Relaxed point defects in La4Y2O6P3Cu3 (Cmc21)

Each is one defect in a periodic cell, named by the atoms that it adds and removes. Nearby atoms may have rearranged, and its site needn't be the most stable one. Unless it was free, the lattice is the bulk crystal's, which may come from another functional.

Y in place of one Cu atom (Cu17La24O36P18Y13, charge +1, atomic moments summing to 0.5 μB), relaxed in r2SCAN:
108
Lattice="5.9707 10.3412 0 5.9707 -10.3412 0 0 0 -14.8835" pbc="T T T"
O 3.873 -2.329 -13.866
O 8.067 -2.335 -13.865
O 2.166 1.102 -13.857
O 9.778 1.1 -13.862
O 5.973 1.24 -13.868
O 8.031 4.55 -13.892
O 3.914 4.55 -13.89
O 5.971 8.043 -13.869
O 5.963 -5.476 -13.511
Y 3.829 -4.503 -13.444
Y 8.111 -4.51 -13.433
Y 1.932 -1.136 -13.393
Y 10.012 -1.14 -13.392
Y 4.013 2.294 -13.364
Y 7.934 2.293 -13.364
La 5.97 -8.276 -13.333
La 5.972 -1.128 -13.286
La 5.973 5.721 -13.305
Y 5.957 -5.682 -11.327
Cu 3.917 -2.272 -11.204
Cu 8.031 -2.276 -11.201
Cu 2.026 1.032 -11.201
Cu 9.921 1.018 -11.195
Cu 5.977 1.153 -11.177
Cu 4.018 4.589 -11.191
Cu 7.945 4.591 -11.192
Cu 5.975 8.013 -11.18
P 2.002 -3.459 -11.105
P 3.999 -0.002 -11.072
P 7.946 -0.01 -11.075
P 2.158 3.301 -11.107
P 9.78 3.275 -11.101
P 5.976 3.422 -11.105
P 3.975 6.882 -11.104
P 5.972 10.291 -11.123
P 5.974 -3.173 -10.951
La 2.01 -1.152 -8.86
La 9.937 -1.155 -8.859
La 5.975 5.716 -8.866
La 5.972 -8.157 -8.839
La 3.901 -4.536 -8.805
La 8.045 -4.539 -8.811
La 5.973 -1.127 -8.805
La 3.981 2.29 -8.846
La 7.964 2.289 -8.84
O 5.97 -5.757 -8.461
O 5.973 8.033 -8.192
O 3.972 -2.288 -8.112
O 7.973 -2.289 -8.113
O 1.991 1.133 -8.143
O 9.953 1.131 -8.14
O 5.971 1.173 -8.15
O 3.988 4.595 -8.143
O 7.959 4.594 -8.141
O 5.973 -8.123 -6.427
O 3.914 -4.56 -6.413
O 8.031 -4.564 -6.413
O 5.973 -1.242 -6.362
O 2.081 -1.091 -6.389
O 9.866 -1.093 -6.389
O 3.882 2.351 -6.39
O 8.063 2.351 -6.385
O 5.973 5.627 -6.406
La 5.972 -5.755 -5.858
Y 3.978 -2.281 -5.853
Y 7.966 -2.283 -5.854
Y 1.994 1.148 -5.87
Y 9.95 1.147 -5.868
Y 3.994 4.589 -5.871
Y 7.95 4.589 -5.869
La 5.971 1.166 -5.782
La 5.971 8.04 -5.815
Cu 5.97 -8.043 -3.752
Cu 3.972 -4.587 -3.791
Cu 7.969 -4.588 -3.791
Cu 5.97 -1.153 -3.773
Cu 1.995 -1.134 -3.773
Cu 9.945 -1.135 -3.771
Cu 3.957 2.311 -3.756
Cu 7.983 2.31 -3.759
Cu 5.97 5.745 -3.751
P 5.973 -10.322 -3.678
P 3.987 -6.893 -3.683
P 7.959 -6.893 -3.684
P 9.943 -3.451 -3.687
P 2.002 -3.449 -3.689
P 5.973 -3.442 -3.701
P 3.97 0.002 -3.665
P 7.976 0.001 -3.666
P 5.973 3.457 -3.679
La 5.971 -5.7 -1.492
La 3.974 -2.284 -1.485
La 7.964 -2.285 -1.479
La 5.974 1.168 -1.459
La 3.976 4.578 -1.485
La 7.96 4.58 -1.488
La 1.976 1.13 -1.434
La 9.962 1.125 -1.435
La 5.973 8.095 -1.438
O 2.041 -1.185 -0.759
O 9.903 -1.191 -0.758
O 5.969 -1.146 -0.77
O 7.952 2.305 -0.751
O 5.969 5.728 -0.801
O 5.969 -7.894 -0.744
O 3.996 -4.601 -0.744
O 7.944 -4.605 -0.738
O 3.994 2.303 -0.75

Cu in place of one O atom (Cu19La24O35P18Y12, charge +1), relaxed in r2SCAN:
108
Lattice="5.9707 10.3412 0 5.9707 -10.3412 0 0 0 -14.8835" pbc="T T T"
O 3.846 -2.27 -13.899
O 8.096 -2.272 -13.898
O 2.12 1.08 -13.887
O 9.821 1.08 -13.886
O 5.971 1.256 -13.871
O 3.98 4.546 -13.906
O 7.961 4.547 -13.907
O 5.97 8.182 -13.876
Y 3.708 -4.45 -13.372
Y 8.232 -4.452 -13.369
Y 1.982 -1.125 -13.373
Y 9.961 -1.126 -13.374
Y 3.994 2.306 -13.375
Y 7.949 2.307 -13.375
La 5.971 -8.253 -13.289
La 5.971 -1.153 -13.294
La 5.97 5.764 -13.299
Cu 5.968 -5.571 -12.718
P 3.996 -6.86 -11.184
P 7.945 -6.858 -11.187
P 5.971 -3.497 -11.177
Cu 3.987 -2.303 -11.194
Cu 7.96 -2.303 -11.192
Cu 2.019 1.159 -11.196
Cu 5.973 1.163 -11.206
Cu 9.929 1.159 -11.196
Cu 3.973 4.583 -11.191
Cu 7.973 4.582 -11.191
Cu 5.973 8.062 -11.201
P 1.987 -3.427 -11.136
P 9.954 -3.427 -11.135
P 3.98 0.009 -11.104
P 7.961 0.01 -11.104
P 5.97 3.445 -11.114
P 5.97 10.331 -11.102
Cu 5.972 -5.789 -10.489
La 5.973 -8.15 -8.859
La 3.903 -4.546 -8.868
La 8.042 -4.548 -8.868
La 5.974 -1.153 -8.887
La 2.009 -1.137 -8.887
La 9.935 -1.135 -8.887
La 3.977 2.308 -8.888
La 7.968 2.307 -8.888
La 5.973 5.733 -8.886
O 5.972 -5.75 -8.344
O 3.979 -2.282 -8.175
O 7.965 -2.283 -8.174
O 2.006 1.144 -8.169
O 9.939 1.145 -8.169
O 5.972 1.152 -8.207
O 3.997 4.603 -8.175
O 7.947 4.602 -8.175
O 5.971 8.046 -8.214
O 5.973 -8.137 -6.431
O 3.9 -4.542 -6.434
O 8.043 -4.543 -6.433
O 5.973 -1.251 -6.423
O 2.088 -1.089 -6.42
O 9.856 -1.088 -6.42
O 3.889 2.363 -6.42
O 8.056 2.362 -6.42
O 5.972 5.642 -6.423
La 5.971 -5.74 -5.872
Y 3.984 -2.282 -5.899
Y 7.959 -2.283 -5.898
Y 1.998 1.155 -5.895
Y 9.945 1.155 -5.894
Y 3.988 4.604 -5.899
Y 7.954 4.605 -5.899
La 5.971 1.157 -5.833
La 5.97 8.051 -5.836
Cu 5.97 -8.033 -3.775
Cu 3.972 -4.576 -3.792
Cu 7.967 -4.576 -3.792
Cu 5.97 -1.151 -3.777
Cu 2.001 -1.126 -3.794
Cu 9.938 -1.126 -3.793
Cu 3.964 2.322 -3.793
Cu 7.976 2.322 -3.794
Cu 5.97 5.75 -3.778
P 5.973 -10.315 -3.702
P 3.983 -6.88 -3.689
P 7.961 -6.88 -3.688
P 2.002 -3.44 -3.697
P 5.972 -3.436 -3.691
P 9.942 -3.441 -3.699
P 3.977 0.009 -3.69
P 7.967 0.009 -3.688
P 5.973 3.465 -3.692
La 5.969 -5.704 -1.456
La 3.961 -2.279 -1.482
La 7.978 -2.282 -1.482
La 2.009 1.163 -1.483
La 5.969 1.173 -1.463
La 9.93 1.163 -1.483
La 3.975 4.6 -1.488
La 7.963 4.599 -1.49
La 5.969 8.082 -1.477
O 5.971 -8.003 -0.757
O 1.977 -1.126 -0.773
O 5.972 -1.145 -0.781
O 9.962 -1.125 -0.773
O 3.984 2.309 -0.757
O 7.955 2.308 -0.757
O 5.971 5.778 -0.803
O 3.982 -4.586 -0.717
O 7.956 -4.589 -0.715

Cu in place of one O atom (Cu19La24O35P18Y12, charge -1), relaxed in r2SCAN:
108
Lattice="5.9707 10.3412 0 5.9707 -10.3412 0 0 0 -14.8835" pbc="T T T"
Cu 5.977 -4.279 -14.241
O 2.086 1.11 -13.862
O 9.858 1.107 -13.862
O 3.723 -2.271 -13.8
O 8.215 -2.273 -13.798
O 5.971 1.268 -13.824
O 4.04 4.484 -13.837
O 7.902 4.483 -13.837
O 5.97 8.156 -13.85
La 5.973 -8.128 -13.274
La 5.971 -1.264 -13.286
Y 1.936 -1.101 -13.343
Y 10.005 -1.103 -13.343
Y 4.005 2.273 -13.332
Y 7.94 2.272 -13.332
La 5.972 5.746 -13.258
Y 3.658 -4.515 -13.238
Y 8.289 -4.52 -13.228
Cu 5.971 -5.625 -11.756
Cu 3.955 -2.289 -11.185
Cu 7.993 -2.286 -11.186
Cu 5.973 1.135 -11.203
Cu 2.014 1.176 -11.195
Cu 9.934 1.176 -11.195
Cu 5.974 8.073 -11.166
P 5.971 -10.326 -11.113
P 4.001 -6.848 -11.142
P 7.941 -6.845 -11.141
P 3.968 0.014 -11.083
P 7.974 0.015 -11.082
Cu 3.997 4.561 -11.129
Cu 7.952 4.559 -11.135
P 4 6.901 -11.075
P 7.943 6.899 -11.076
P 5.972 -3.424 -11.049
P 5.971 3.42 -11.034
La 5.975 -8.027 -8.918
La 3.992 -4.593 -8.909
La 7.954 -4.593 -8.907
La 5.974 -1.173 -8.879
La 2.011 -1.136 -8.874
La 9.935 -1.135 -8.874
La 3.968 2.297 -8.872
La 7.978 2.296 -8.871
La 5.974 5.725 -8.854
O 5.971 -5.746 -8.209
O 3.973 -2.301 -8.164
O 7.972 -2.301 -8.163
O 5.972 1.146 -8.176
O 1.974 1.153 -8.174
O 9.973 1.156 -8.173
O 3.975 4.597 -8.164
O 7.97 4.596 -8.163
O 5.971 8.048 -8.192
O 5.973 -8.144 -6.415
O 3.899 -4.545 -6.411
O 8.044 -4.546 -6.411
O 5.972 -1.276 -6.422
O 2.084 -1.092 -6.426
O 9.859 -1.091 -6.425
O 3.877 2.345 -6.413
O 8.066 2.344 -6.413
O 5.972 5.633 -6.413
Y 3.979 -2.297 -5.897
Y 7.963 -2.297 -5.896
Y 1.982 1.144 -5.903
Y 9.961 1.145 -5.903
Y 3.976 4.595 -5.901
Y 7.966 4.595 -5.9
La 5.97 -5.745 -5.837
La 5.97 1.131 -5.816
La 5.97 8.049 -5.815
Cu 5.969 -8.065 -3.782
Cu 3.962 -4.59 -3.785
Cu 7.975 -4.591 -3.784
Cu 3.967 2.29 -3.785
Cu 7.97 2.289 -3.786
Cu 5.969 5.73 -3.771
P 2.001 -3.458 -3.682
P 9.941 -3.459 -3.684
P 5.972 -3.444 -3.669
Cu 2.009 -1.152 -3.731
Cu 5.969 -1.171 -3.719
Cu 9.929 -1.152 -3.732
P 0.002 -0.002 -3.686
P 3.978 -0.024 -3.68
P 7.965 -0.024 -3.679
P 2.002 3.433 -3.692
P 5.971 3.444 -3.714
P 9.94 3.432 -3.693
La 5.966 -5.725 -1.601
La 3.999 4.559 -1.451
La 7.936 4.556 -1.452
La 2.008 1.141 -1.448
La 9.93 1.14 -1.448
La 5.969 1.164 -1.432
La 5.969 8.06 -1.444
La 4.024 -2.385 -1.343
La 7.915 -2.387 -1.342
O 5.97 -1.044 -0.759
O 5.969 5.769 -0.765
O 5.97 -7.996 -0.74
O 3.82 -4.71 -0.672
O 8.11 -4.713 -0.664
O 1.963 -1.126 -0.745
O 9.975 -1.128 -0.745
O 3.974 2.269 -0.727
O 7.967 2.266 -0.727

Cu in place of one O atom (Cu19La24O35P18Y12, charge -3), loosely relaxed in r2SCAN:
108
Lattice="5.9707 10.3412 0 5.9707 -10.3412 0 0 0 -14.8835" pbc="T T T"
O 9.792 1.045 -13.851
O 4.056 4.487 -13.852
O 7.892 4.485 -13.855
Cu 5.973 -5.528 -13.756
O 3.825 -2.214 -13.842
O 8.121 -2.215 -13.84
O 2.152 1.044 -13.847
O 5.969 1.245 -13.793
O 5.969 8.165 -13.846
Y 3.659 -4.457 -13.402
Y 8.288 -4.457 -13.402
La 5.973 -8.22 -13.302
La 5.973 -1.235 -13.279
Y 1.97 -1.128 -13.344
Y 9.972 -1.125 -13.341
Y 3.982 2.289 -13.349
Y 7.96 2.284 -13.349
La 5.977 5.765 -13.274
Cu 5.97 -5.726 -11.295
Cu 3.973 -2.311 -11.168
Cu 7.973 -2.311 -11.167
Cu 2.012 1.14 -11.181
Cu 5.972 1.147 -11.218
Cu 9.933 1.137 -11.177
Cu 3.974 4.567 -11.171
Cu 7.972 4.565 -11.169
Cu 5.974 8.052 -11.17
P 3.979 -0.003 -11.053
P 7.962 -0.002 -11.056
P 1.991 3.447 -11.06
P 9.947 3.443 -11.058
P 3.985 6.897 -11.087
P 7.957 6.896 -11.085
P 5.97 10.327 -11.061
P 5.969 -3.452 -11.012
P 5.97 3.434 -11.041
La 5.972 -8.051 -8.904
La 3.981 -4.607 -8.907
La 7.966 -4.604 -8.907
La 5.973 -1.177 -8.874
La 2.015 -1.145 -8.877
La 9.933 -1.147 -8.875
La 3.964 2.295 -8.88
La 7.984 2.297 -8.878
La 5.972 5.722 -8.88
O 5.97 -5.754 -8.188
O 3.974 -2.304 -8.154
O 7.97 -2.302 -8.154
O 1.983 1.139 -8.156
O 9.959 1.139 -8.155
O 5.973 1.15 -8.166
O 3.986 4.595 -8.16
O 7.956 4.596 -8.159
O 5.973 8.038 -8.193
O 5.973 -8.14 -6.431
O 3.898 -4.554 -6.429
O 8.043 -4.555 -6.432
O 5.972 -1.281 -6.41
O 2.084 -1.1 -6.427
O 9.86 -1.098 -6.425
O 3.868 2.357 -6.405
O 8.075 2.356 -6.405
O 5.973 5.634 -6.429
Y 3.974 -2.309 -5.896
Y 7.968 -2.311 -5.895
Y 1.973 1.143 -5.897
Y 9.969 1.144 -5.895
Y 3.979 4.607 -5.901
Y 7.963 4.606 -5.9
La 5.97 -5.744 -5.828
La 5.969 1.145 -5.822
La 5.97 8.043 -5.825
Cu 5.97 -1.164 -3.779
Cu 2.002 -1.143 -3.758
Cu 9.938 -1.143 -3.761
Cu 3.962 2.305 -3.805
Cu 7.978 2.304 -3.805
Cu 5.971 5.734 -3.756
P 5.974 -10.334 -3.731
Cu 5.971 -8.049 -3.721
Cu 3.969 -4.589 -3.741
Cu 7.972 -4.59 -3.739
P 2.001 -3.455 -3.729
P 9.944 -3.457 -3.733
P 5.974 -3.444 -3.666
P 3.976 -0.01 -3.719
P 7.97 -0.01 -3.72
P 1.994 3.445 -3.672
P 5.973 3.449 -3.726
P 9.95 3.444 -3.673
La 5.972 -5.713 -1.494
La 3.994 -2.302 -1.424
La 7.947 -2.301 -1.426
La 2.017 1.161 -1.435
La 5.969 1.158 -1.435
La 9.924 1.162 -1.439
La 3.987 4.554 -1.447
La 7.957 4.553 -1.448
La 5.968 8.063 -1.441
O 5.971 -8.288 -0.778
O 1.957 -1.141 -0.751
O 5.977 -1.063 -0.76
O 5.973 5.782 -0.791
O 3.665 -4.455 -0.739
O 8.29 -4.447 -0.735
O 9.984 -1.139 -0.75
O 4.033 2.248 -0.731
O 7.91 2.244 -0.732

Cu in place of one O atom (Cu19La24O35P18Y12, charge -2, atomic moments summing to 0.5 μB), relaxed in r2SCAN:
108
Lattice="5.9707 10.3412 0 5.9707 -10.3412 0 0 0 -14.8835" pbc="T T T"
O 3.842 -2.219 -13.866
O 8.111 -2.23 -13.855
O 2.131 1.051 -13.857
O 9.808 1.056 -13.862
O 4.04 4.491 -13.874
O 7.911 4.475 -13.88
O 5.964 8.165 -13.857
O 5.968 1.238 -13.817
Cu 5.965 -5.517 -13.625
Y 8.313 -4.474 -13.392
Y 3.615 -4.445 -13.4
Y 3.981 2.285 -13.353
Y 7.955 2.277 -13.352
La 5.978 -8.201 -13.278
La 5.975 -1.215 -13.28
Y 1.972 -1.134 -13.347
Y 9.969 -1.126 -13.344
La 5.982 5.774 -13.278
Cu 5.973 -5.742 -11.226
Cu 3.976 -2.313 -11.171
Cu 7.974 -2.315 -11.177
Cu 2.014 1.137 -11.178
Cu 5.973 1.147 -11.208
Cu 9.935 1.137 -11.177
Cu 3.98 4.565 -11.167
Cu 7.969 4.563 -11.164
Cu 5.974 8.052 -11.169
P 3.98 -0.005 -11.068
P 7.964 -0.004 -11.071
P 2 3.443 -11.056
P 5.971 3.432 -11.058
P 9.943 3.441 -11.062
P 3.986 6.896 -11.093
P 7.957 6.898 -11.09
P 5.971 10.326 -11.075
P 5.97 -3.458 -11.048
La 5.974 -8.058 -8.889
La 3.976 -4.607 -8.9
La 7.975 -4.605 -8.899
La 5.973 -1.177 -8.877
La 2.017 -1.147 -8.876
La 9.933 -1.15 -8.876
La 3.967 2.292 -8.875
La 7.984 2.294 -8.874
La 5.975 5.726 -8.88
O 5.972 -5.752 -8.187
O 3.978 -2.307 -8.157
O 7.966 -2.304 -8.158
O 1.985 1.137 -8.154
O 5.974 1.143 -8.17
O 9.96 1.136 -8.155
O 3.988 4.594 -8.16
O 7.957 4.592 -8.159
O 5.973 8.041 -8.195
O 5.973 -8.144 -6.416
O 3.897 -4.553 -6.42
O 8.047 -4.554 -6.419
O 5.972 -1.28 -6.41
O 2.086 -1.101 -6.421
O 9.859 -1.1 -6.421
O 3.873 2.356 -6.401
O 8.072 2.353 -6.402
O 5.974 5.633 -6.424
Y 3.976 -2.308 -5.896
Y 7.967 -2.307 -5.897
Y 1.98 1.142 -5.895
Y 9.963 1.142 -5.895
Y 3.981 4.605 -5.901
Y 7.964 4.604 -5.9
La 5.97 -5.746 -5.825
La 5.971 1.141 -5.822
La 5.971 8.041 -5.826
Cu 7.972 -4.586 -3.753
Cu 5.97 -1.164 -3.771
Cu 2.001 -1.141 -3.767
Cu 9.939 -1.141 -3.769
Cu 3.959 2.307 -3.799
Cu 7.979 2.305 -3.8
Cu 5.971 5.733 -3.763
P 5.974 -10.332 -3.718
Cu 5.97 -8.048 -3.74
P 3.981 -6.894 -3.666
Cu 3.97 -4.587 -3.749
P 2 -3.453 -3.714
P 5.974 -3.444 -3.664
P 3.974 -0.007 -3.706
P 7.97 -0.008 -3.708
P 1.991 3.449 -3.661
P 5.972 3.448 -3.714
P 3.976 6.887 -3.72
La 5.973 -5.706 -1.455
La 3.984 4.562 -1.458
La 7.951 4.562 -1.465
La 5.97 8.06 -1.451
La 3.971 -2.291 -1.439
La 7.969 -2.291 -1.438
La 2.006 1.168 -1.438
La 5.969 1.153 -1.44
La 9.929 1.16 -1.446
O 5.962 -8.171 -0.785
O 1.959 -1.133 -0.757
O 5.975 -1.101 -0.77
O 9.98 -1.134 -0.757
O 5.971 5.779 -0.796
O 3.755 -4.503 -0.748
O 8.193 -4.494 -0.749
O 4.019 2.253 -0.737
O 7.925 2.253 -0.741

Cu in place of one O atom (Cu19La24O35P18Y12, charge -4, atomic moments summing to 0.5 μB), relaxed in r2SCAN:
108
Lattice="5.9707 10.3412 0 5.9707 -10.3412 0 0 0 -14.8835" pbc="T T T"
Cu 5.972 -5.575 -13.812
O 3.83 -2.213 -13.829
O 8.114 -2.213 -13.826
O 2.165 1.043 -13.849
O 9.779 1.042 -13.848
O 5.97 1.251 -13.789
O 4.048 4.489 -13.845
O 7.896 4.491 -13.844
O 5.971 8.159 -13.844
Y 3.704 -4.475 -13.4
Y 8.241 -4.477 -13.396
La 5.972 -8.2 -13.305
La 5.973 -1.227 -13.274
Y 1.971 -1.124 -13.343
Y 9.972 -1.124 -13.339
Y 3.98 2.293 -13.346
Y 7.964 2.289 -13.345
La 5.973 5.755 -13.273
Cu 5.973 -5.719 -11.359
Cu 3.974 -2.311 -11.17
Cu 7.972 -2.309 -11.17
Cu 2.009 1.146 -11.174
Cu 5.971 1.15 -11.211
Cu 9.937 1.145 -11.176
Cu 3.969 4.566 -11.165
Cu 7.979 4.563 -11.169
Cu 5.973 8.05 -11.173
P 3.976 0 -11.054
P 7.964 0.002 -11.059
P 3.983 6.896 -11.087
P 7.959 6.894 -11.084
P 5.97 10.326 -11.069
P 3.988 -6.892 -11.033
P 7.954 -6.89 -11.038
P 5.97 -3.452 -10.993
P 5.97 3.438 -11.039
La 5.976 -8.028 -8.915
La 4 -4.616 -8.923
La 7.946 -4.617 -8.92
La 2.011 -1.151 -8.879
La 5.974 -1.184 -8.874
La 9.931 -1.145 -8.873
La 3.957 2.301 -8.878
La 7.99 2.297 -8.876
La 5.977 5.723 -8.881
O 3.975 -2.288 -8.151
O 7.975 -2.295 -8.15
O 1.984 1.128 -8.152
O 5.971 1.151 -8.165
O 3.996 4.593 -8.157
O 7.947 4.587 -8.155
O 5.964 8.049 -8.19
O 5.969 -5.753 -8.139
O 9.962 1.132 -8.15
O 5.974 -8.148 -6.425
O 3.893 -4.553 -6.425
O 8.053 -4.552 -6.428
O 5.973 -1.282 -6.407
O 2.079 -1.104 -6.423
O 9.861 -1.101 -6.418
O 3.867 2.355 -6.406
O 8.077 2.354 -6.403
O 5.972 5.639 -6.429
Y 3.974 -2.311 -5.9
Y 7.968 -2.313 -5.898
Y 1.971 1.141 -5.901
Y 9.972 1.142 -5.897
Y 3.979 4.608 -5.906
Y 7.963 4.608 -5.905
La 5.969 -5.741 -5.816
La 5.97 1.145 -5.827
La 5.971 8.043 -5.825
Cu 5.971 -1.16 -3.781
Cu 2.003 -1.143 -3.757
Cu 9.937 -1.143 -3.759
Cu 3.964 2.304 -3.809
Cu 7.976 2.303 -3.808
Cu 5.97 5.733 -3.752
Cu 5.971 -8.056 -3.729
Cu 3.966 -4.587 -3.744
Cu 7.976 -4.587 -3.743
P 2 -3.455 -3.729
P 5.974 -3.436 -3.674
P 0.003 0.004 -3.731
P 3.976 -0.009 -3.724
P 7.969 -0.009 -3.72
P 1.999 3.441 -3.679
P 9.945 3.44 -3.679
P 5.973 3.45 -3.733
P 3.975 6.886 -3.732
La 5.97 -5.719 -1.56
La 3.998 -2.299 -1.422
La 7.943 -2.298 -1.423
La 2.019 1.167 -1.434
La 5.969 1.163 -1.435
La 9.921 1.167 -1.437
La 3.977 4.555 -1.444
La 7.964 4.554 -1.444
La 5.97 8.062 -1.433
O 5.97 -8.338 -0.785
O 5.977 -1.053 -0.755
O 5.972 5.778 -0.787
O 3.629 -4.426 -0.736
O 8.322 -4.421 -0.731
O 1.957 -1.143 -0.746
O 9.986 -1.143 -0.742
O 4.042 2.249 -0.73
O 7.901 2.244 -0.728

Cu in place of one P atom (Cu19La24O36P17Y12, charge +2), loosely relaxed in r2SCAN:
108
Lattice="5.9707 10.3412 0 5.9707 -10.3412 0 0 0 -14.8835" pbc="T T T"
O 5.972 -5.645 -13.851
O 8.044 -2.346 -13.857
O 3.887 4.57 -13.863
O 5.949 8.142 -13.866
O 3.885 -2.333 -13.813
O 2.139 1.064 -13.779
O 9.866 1.095 -13.844
O 5.951 1.253 -13.813
O 8.052 4.54 -13.85
Y 3.982 -4.615 -13.366
Y 7.96 -4.591 -13.364
Y 1.941 -1.188 -13.371
Y 9.948 -1.153 -13.366
Y 7.977 2.303 -13.369
Y 3.989 2.365 -13.368
La 5.96 -8.038 -13.292
La 6.011 -1.163 -13.302
La 5.96 5.756 -13.297
Cu 5.975 -5.742 -11.18
Cu 3.966 -2.418 -11.224
Cu 7.984 -2.318 -11.192
Cu 9.943 1.138 -11.201
Cu 1.928 1.195 -11.235
Cu 6.075 1.236 -11.209
Cu 3.967 4.622 -11.188
Cu 7.963 4.58 -11.2
Cu 5.953 8.035 -11.174
P 5.982 -3.438 -11.105
P 9.941 -3.435 -11.09
Cu 3.998 -0.014 -11.12
P 7.952 -0.02 -11.096
P 2.028 3.467 -11.103
P 5.933 3.469 -11.105
P 9.942 3.457 -11.1
P 7.942 6.91 -11.104
P 5.987 10.307 -11.1
La 5.982 -8.069 -8.841
La 3.963 -4.591 -8.836
La 7.976 -4.588 -8.834
La 1.972 -1.164 -8.818
La 6.007 -1.191 -8.811
La 9.938 -1.137 -8.84
La 7.977 2.3 -8.833
La 3.966 2.355 -8.813
La 5.97 5.731 -8.832
O 5.968 -5.752 -8.187
O 3.983 -2.278 -8.163
O 2.024 1.13 -8.172
O 5.941 1.132 -8.198
O 9.955 1.153 -8.158
O 7.96 4.591 -8.154
O 5.976 8.04 -8.172
O 7.964 -2.301 -8.141
O 3.984 4.601 -8.143
O 5.98 -8.163 -6.413
O 3.888 -4.542 -6.404
O 8.058 -4.543 -6.392
O 5.975 -1.264 -6.395
O 2.081 -1.1 -6.393
O 9.859 -1.097 -6.4
O 8.054 2.347 -6.403
O 3.887 2.357 -6.389
O 5.97 5.635 -6.395
Y 3.981 -2.301 -5.873
Y 7.962 -2.298 -5.858
Y 1.99 1.15 -5.875
Y 9.955 1.148 -5.874
Y 3.981 4.6 -5.856
Y 7.957 4.598 -5.872
La 5.976 -5.749 -5.801
La 5.973 1.146 -5.802
La 5.971 8.04 -5.784
Cu 3.966 -4.589 -3.762
Cu 7.968 -4.589 -3.766
Cu 2.003 -1.138 -3.761
Cu 9.936 -1.135 -3.765
Cu 3.965 2.306 -3.763
Cu 7.974 2.308 -3.763
P 5.974 -10.333 -3.667
Cu 5.97 -8.054 -3.744
P 2 -3.451 -3.661
P 9.944 -3.452 -3.666
P 5.968 -3.441 -3.667
Cu 5.967 -1.159 -3.746
P 3.976 -0.005 -3.661
P 7.964 -0.002 -3.664
P 1.995 3.439 -3.66
P 9.949 3.44 -3.665
P 5.973 3.451 -3.669
Cu 5.971 5.734 -3.747
La 5.978 -5.723 -1.458
La 3.962 -2.307 -1.452
La 7.966 -2.301 -1.472
La 9.937 1.133 -1.464
La 5.966 1.175 -1.451
La 3.962 4.595 -1.47
La 7.965 4.594 -1.46
La 5.964 8.066 -1.468
La 2.007 1.142 -1.446
O 5.967 -1.144 -0.753
O 5.969 5.75 -0.765
O 5.982 -8.052 -0.744
O 3.982 -4.592 -0.722
O 7.956 -4.589 -0.73
O 1.983 -1.151 -0.726
O 9.941 -1.15 -0.728
O 3.977 2.307 -0.725
O 7.956 2.29 -0.721

Cu in place of one P atom (Cu19La24O36P17Y12, charge -2, atomic moments summing to 1 μB), relaxed in r2SCAN:
108
Lattice="5.9707 10.3412 0 5.9707 -10.3412 0 0 0 -14.8835" pbc="T T T"
O 2.141 1.112 -13.876
O 9.798 1.114 -13.877
O 5.969 1.267 -13.864
O 3.889 4.546 -13.86
O 8.051 4.545 -13.86
O 5.97 8.105 -13.865
O 5.97 -5.608 -13.835
O 3.895 -2.361 -13.834
O 8.046 -2.364 -13.835
Y 3.981 -4.604 -13.321
Y 7.959 -4.603 -13.323
Y 1.958 -1.128 -13.273
Y 9.985 -1.123 -13.269
Y 3.987 2.299 -13.341
Y 7.955 2.298 -13.338
La 5.972 5.742 -13.269
La 5.967 -8.131 -13.168
La 5.972 -1.134 -13.242
Cu 5.972 -5.74 -11.197
Cu 3.976 -2.311 -11.21
Cu 7.969 -2.31 -11.207
Cu 2.072 1.16 -11.191
Cu 5.972 1.167 -11.173
Cu 9.88 1.156 -11.187
Cu 3.971 4.587 -11.194
Cu 7.97 4.585 -11.194
Cu 5.973 7.959 -11.175
P 2.006 -3.454 -11.111
P 5.971 -3.458 -11.101
P 9.935 -3.452 -11.111
Cu 0 0.002 -11.106
P 4.007 0.007 -11.105
P 7.933 0.008 -11.106
P 5.968 3.446 -11.108
P 2.009 3.465 -11.108
P 9.929 3.466 -11.106
La 5.97 -8.115 -8.96
La 1.976 -1.12 -8.955
La 9.971 -1.114 -8.961
La 3.966 -4.595 -8.887
La 7.976 -4.592 -8.881
La 5.973 -1.158 -8.897
La 3.963 2.302 -8.872
La 7.981 2.301 -8.874
La 5.972 5.729 -8.866
O 5.973 -5.726 -8.191
O 3.996 -2.312 -8.164
O 7.948 -2.312 -8.165
O 5.97 1.158 -8.177
O 5.971 8 -8.166
O 2.024 1.166 -8.141
O 9.917 1.168 -8.139
O 3.985 4.598 -8.148
O 7.956 4.596 -8.149
O 5.971 -8.167 -6.4
O 3.882 -4.548 -6.395
O 8.061 -4.547 -6.394
O 5.972 -1.247 -6.4
O 2.084 -1.092 -6.396
O 9.858 -1.09 -6.398
O 3.895 2.359 -6.383
O 8.047 2.359 -6.383
O 5.972 5.625 -6.391
Y 3.977 -2.293 -5.916
Y 7.965 -2.292 -5.916
Y 1.984 1.146 -5.904
Y 9.956 1.147 -5.903
Y 3.984 4.598 -5.885
Y 7.958 4.598 -5.885
La 5.97 -5.76 -5.839
La 5.971 1.149 -5.815
La 5.969 8.054 -5.833
Cu 3.971 -4.583 -3.759
Cu 7.967 -4.584 -3.76
Cu 2.002 -1.137 -3.761
Cu 9.935 -1.136 -3.759
Cu 3.961 2.308 -3.762
Cu 7.976 2.308 -3.762
P 5.972 -10.337 -3.652
Cu 5.969 -8.055 -3.743
P 3.981 -6.896 -3.656
P 1.999 -3.447 -3.655
P 5.972 -3.444 -3.655
P 9.944 -3.447 -3.657
Cu 5.969 -1.164 -3.744
P 3.977 -0.006 -3.655
P 7.966 -0.005 -3.653
P 1.991 3.445 -3.654
P 5.972 3.456 -3.663
Cu 5.969 5.744 -3.746
La 5.966 -5.74 -1.392
La 3.961 -2.297 -1.406
La 7.98 -2.302 -1.406
La 2 1.143 -1.412
La 9.938 1.146 -1.412
La 5.967 1.173 -1.44
La 3.967 4.595 -1.44
La 7.973 4.591 -1.44
La 5.967 8.073 -1.415
O 5.972 5.741 -0.765
O 5.971 -8.056 -0.724
O 3.975 -4.597 -0.718
O 7.961 -4.6 -0.719
O 1.984 -1.149 -0.71
O 5.972 -1.139 -0.747
O 9.955 -1.145 -0.709
O 3.994 2.314 -0.739
O 7.944 2.311 -0.738
